Relaxed crystal structures

Ba4Sb2O (I4/mmm), relaxed in r2SCAN+rVV10:
{"group": "I4/mmm", "cell": {"a": 5.247, "c": 18.236}, "sites": [["Ba", "4c", 0, 0.5, 0], ["Ba", "4e", 0, 0, 0.1704], ["Sb", "4e", 0, 0, 0.3623], ["O", "2a", 0, 0, 0]]}

KBa2SbO (P4/mmm), relaxed in r2SCAN+rVV10:
{"group": "P4/mmm", "cell": {"a": 5.374, "c": 5.234}, "sites": [["Ba", "2f", 0, 0.5, 0], ["K", "1b", 0, 0, 0.5], ["Sb", "1d", 0.5, 0.5, 0.5], ["O", "1a", 0, 0, 0]]}

CsBaSb (P63/mmc), relaxed in r2SCAN+rVV10:
{"group": "P6_3/mmc", "cell": {"a": 6.172, "c": 7.514}, "sites": [["Cs", "2a", 0, 0, 0], ["Ba", "2c", "1/3", "2/3", 0.25], ["Sb", "2d", "1/3", "2/3", 0.75]]}

Ca5Sb2O2 (P4/mmm), relaxed in r2SCAN+rVV10:
{"group": "P4/mmm", "cell": {"a": 4.723, "c": 9.331}, "sites": [["Ca", "4i", 0, 0.5, 0.2785], ["Ca", "1a", 0, 0, 0], ["Sb", "1c", 0.5, 0.5, 0], ["Sb", "1d", 0.5, 0.5, 0.5], ["O", "2g", 0, 0, 0.2406]]}

Ca5Sb2O2 (Pbam), relaxed in r2SCAN:
{"group": "Pbam", "cell": {"a": 6.745, "b": 13.217, "c": 4.706}, "sites": [["Ca", "4g", 0.2857, 0.1083, 0], ["Ca", "4h", 0.0293, 0.2644, 0.5], ["Ca", "2b", 0, 0, 0.5], ["Sb", "4g", 0.2831, 0.367, 0], ["O", "4h", 0.2447, 0.1305, 0.5]]}

Sr5Sb2O2 (Pbam), relaxed in r2SCAN+rVV10:
{"group": "Pbam", "cell": {"a": 7.156, "b": 13.907, "c": 4.992}, "sites": [["Sr", "4g", 0.2917, 0.1059, 0], ["Sr", "4h", 0.0411, 0.268, 0.5], ["Sr", "2b", 0, 0, 0.5], ["Sb", "4g", 0.2941, 0.365, 0], ["O", "4h", 0.2495, 0.1297, 0.5]]}

BaCa2Sb2 (P-3m1), relaxed in r2SCAN:
{"group": "P-3m1", "cell": {"a": 5.187, "c": 8.392}, "sites": [["Ba", "1a", 0, 0, 0], ["Ca", "2d", "1/3", "2/3", 0.6368], ["Sb", "2d", "1/3", "2/3", 0.2517]]}
